Computed properties of Sr3NiN2O (P4/mmm)

Sr3NiN2O was built from Ba3NiN2O (P4/mmm; itself a constructed crystal) by replacing Ba by Sr.

VASP relaxed the cell in r2SCAN, with PBE PAW potentials (N, O, Ni, Sr_sv), a 520 eV cutoff, Gaussian smearing of 0.1 eV. That geometry also served for the hybrid HSE06 (VASP). A copy was also relaxed with PBEsol (VASP).

Computing times, on virtual CPUs of a shared Intel Xeon server
Method | k-points | One run
r2SCAN (VASP) | 9×9×4 | not given
r2SCAN (GPAW) | 9×9×4 | 11 min on 8 CPUs
PBEsol (VASP) | 9×9×4 | not given
HSE06 (VASP) | 8×8×4 | not given
One run is the wall time to compute the 7-atom cell from scratch, at fixed geometry with those k-points, plus any analysis of its bands, orbitals and charges, which differs between methods. HSE06 (VASP) takes its exact exchange from every second k-point along each axis.

Bulk Sr3NiN2O was computed with parallel spins. At its relaxed geometry under PBEsol, one antiparallel start ends about 45 meV per magnetic atom lower, so the moment, gap and stability given are not the ground state's.

The crystal is tetragonal (P4/mmm). Its primitive cell in JSON:
{"lattice_angstrom": [[3.779, 0.0, 0.0], [0.0, 3.779, 0.0], [0.0, 0.0, 8.807]], "species": ["N", "N", "O", "Ni", "Sr", "Sr", "Sr"], "fractional": [[0.0, 0.0, 0.3014], [0.0, 0.0, 0.6986], [0.5, 0.5, 0.0], [0.0, 0.0, 0.5], [0.0, 0.0, 0.0], [0.5, 0.5, 0.2878], [0.5, 0.5, 0.7122]]}

Property | r2SCAN | HSE06 | PBEsol
Band gap (eV) | 0.51 | 2.02 | 0.00
Formation energy (eV/atom) | −1.383 | n/a | −1.238
Spin moment per atom (μB) | 0.29 | 0.29 | 0.26
Volume per atom (Å³) | 17.97 | n/a | 17.48

In r2SCAN the valence edge is mainly N p and Ni d; the conduction edge is mainly Ni d. PBEsol+DMFT in the program w2dynamics has no result, as its Monte Carlo chains stayed in different states.

At 0 K, the machine-learned potential SevenNet-l3i5 finds no imaginary vibration in a supercell of 28 atoms.